Relaxed point defects in GaAl3AsSb3 (Pmn21)

Each is one defect in a periodic cell, named by the atoms that it adds and removes. Nearby atoms may have rearranged, and its site needn't be the most stable one. Unless it was free, the lattice is the bulk crystal's, which may come from another functional.

One interstitial H atom (Al18As6Ga6HSb18, charge +1), relaxed in HSE06:
49
Lattice="0 7.3482 -6.9984 8.4892 0 -6.9984 -8.4892 -7.3482 -6.9984" pbc="T T T"
As 0 1.232 -18.44
Al 2.043 2.372 -17.702
Al 0.04 -1.074 -17.576
Sb 2.111 2.028 -15.028
As -4.224 -1.278 -14.905
Sb 0.048 -1.181 -14.906
H 2.642 3.654 -14.609
Al -2.194 -2.393 -14.073
Al 2.242 -2.439 -14.062
Al -4.258 1.036 -14.076
Al 4.333 0.945 -14.036
Al 6.294 4.932 -14.043
Ga -0.007 -6.112 -13.92
Ga -0.111 1.229 -13.816
Sb -4.226 -6.16 -11.401
Sb -6.346 -2.43 -11.418
Sb -2.081 -2.429 -11.417
Sb 2.149 -2.421 -11.397
Sb -4.208 1.154 -11.419
Sb 4.269 1.179 -11.397
As 0.014 1.255 -11.365
Sb 2.147 4.938 -11.364
Sb 6.411 4.926 -11.395
Al -1.997 -4.951 -10.59
Al -6.444 -4.943 -10.569
Al 0.025 -1.084 -10.582
Al -2.02 2.402 -10.559
Al 2.053 2.394 -10.575
Al 6.496 2.404 -10.575
Ga -4.213 -1.285 -10.404
Ga 4.279 -1.257 -10.388
Ga 4.298 6.102 -10.381
Sb -2.149 -4.959 -7.934
Sb -6.355 -4.948 -7.91
As -4.201 -1.336 -7.917
Sb -0.032 -1.189 -7.926
As 4.322 -1.202 -7.905
Sb -2.141 2.409 -7.911
Sb 2.129 2.415 -7.917
Sb 6.387 2.441 -7.922
Sb 0.015 6.138 -7.909
Al 4.267 1.123 -7.063
Al 2.232 4.933 -7.075
Al -2.205 -2.465 -7.042
Al 2.244 -2.061 -6.962
Ga -0.005 1.262 -6.889
Sb -2.086 -2.427 -4.391
As 0.024 1.253 -4.41
Al 0.015 -1.059 -3.561

One interstitial H atom (Al18As6Ga6HSb18, atomic moments summing to 0.4 μB), loosely relaxed in HSE06:
49
Lattice="0 7.3482 -6.9984 8.4892 0 -6.9984 -8.4892 -7.3482 -6.9984" pbc="T T T"
As -0.013 1.252 -18.453
Al 2.031 2.365 -17.679
Al 0.048 -1.044 -17.55
Sb 2.078 1.784 -15.133
As -4.219 -1.28 -14.894
Sb 0.01 -1.256 -14.891
H 2.531 3.621 -14.493
Al -2.214 -2.439 -14.061
Al 2.256 -2.425 -14.053
Al 4.309 0.949 -14.065
Al -4.25 1.038 -14.073
Al 6.285 4.952 -14.047
Ga -0.019 -6.101 -13.925
Ga -0.09 1.157 -13.848
Sb -4.229 -6.146 -11.398
Sb -6.343 -2.405 -11.41
Sb -2.083 -2.412 -11.405
Sb 2.158 -2.414 -11.385
Sb -4.207 1.172 -11.42
Sb 4.256 1.205 -11.422
As 0.021 1.262 -11.386
Sb 2.14 4.986 -11.369
Sb 6.416 4.953 -11.395
Al -6.448 -4.923 -10.565
Al -1.999 -4.935 -10.584
Al 0.033 -1.069 -10.564
Al -2.01 2.413 -10.562
Al 2.047 2.439 -10.592
Al 6.48 2.421 -10.593
Ga -4.212 -1.26 -10.377
Ga 4.29 -1.225 -10.392
Ga 4.289 6.109 -10.372
Sb -2.127 -4.986 -7.929
Sb -6.352 -4.941 -7.902
As -4.16 -1.353 -7.894
Sb 0.018 -1.191 -7.908
As 4.349 -1.153 -7.914
Sb -2.151 2.425 -7.911
Sb 2.122 2.428 -7.923
Sb 6.37 2.426 -7.943
Sb 0.013 6.147 -7.901
Al -2.153 -2.48 -7.054
Al 4.265 1.135 -7.067
Al 2.23 4.943 -7.072
Al 2.318 -2.151 -6.998
Ga -0.016 1.259 -6.903
Sb -2.077 -2.413 -4.396
As 0.018 1.274 -4.412
Al 0.016 -1.038 -3.549

One interstitial H atom (Al18As6Ga6HSb18, charge -1), relaxed in HSE06:
49
Lattice="0 7.3482 -6.9984 8.4892 0 -6.9984 -8.4892 -7.3482 -6.9984" pbc="T T T"
As 0.003 1.252 -18.367
Al 0.009 -1.06 -17.454
Al 2.017 2.43 -17.527
As -4.249 -1.343 -14.886
Sb 2.086 2.422 -14.86
Sb 0.167 -1.348 -14.808
Al -2.165 -2.409 -14.082
Al -4.273 1.003 -14.122
Al 4.217 1.106 -14.047
Al 6.252 4.937 -14.024
Ga -0.021 -6.113 -13.858
Al 2.67 -2.623 -13.881
Ga -0.012 1.131 -13.885
Sb -4.259 1.255 -11.46
Sb -4.25 -6.161 -11.37
Sb -6.394 -2.403 -11.409
Sb -2.101 -2.408 -11.418
Sb 4.237 1.172 -11.373
As -0.021 1.251 -11.381
Sb 2.101 4.929 -11.392
Sb 6.398 4.935 -11.363
Sb 2.076 -2.38 -11.31
Al -6.477 -4.928 -10.574
Al -2.022 -4.928 -10.559
Al 2.007 2.398 -10.556
Ga -4.24 -1.195 -10.49
Al -2.031 2.423 -10.545
Al 6.458 2.4 -10.541
Al -0.036 -1.047 -10.449
Ga 4.244 6.075 -10.369
Ga 4.235 -1.271 -10.308
As -4.252 -1.128 -8.036
Sb -6.384 -4.995 -7.93
Sb -2.131 -5.019 -7.917
Sb -2.14 2.426 -7.881
Sb 2.083 2.361 -7.891
Sb 6.338 2.39 -7.878
Sb -0.013 6.144 -7.874
Sb -0.207 -1.324 -7.806
As 4.208 -1.28 -7.833
Al 2.112 -2.383 -7.065
Al 2.19 4.886 -7.062
Al 4.211 1.05 -7.034
Al -2.687 -2.626 -6.9
Ga -0.055 1.15 -6.9
H -4.274 -3.341 -6.253
As -0.01 1.271 -4.408
Sb -2.106 -2.389 -4.33
Al 0.014 -1.036 -3.537
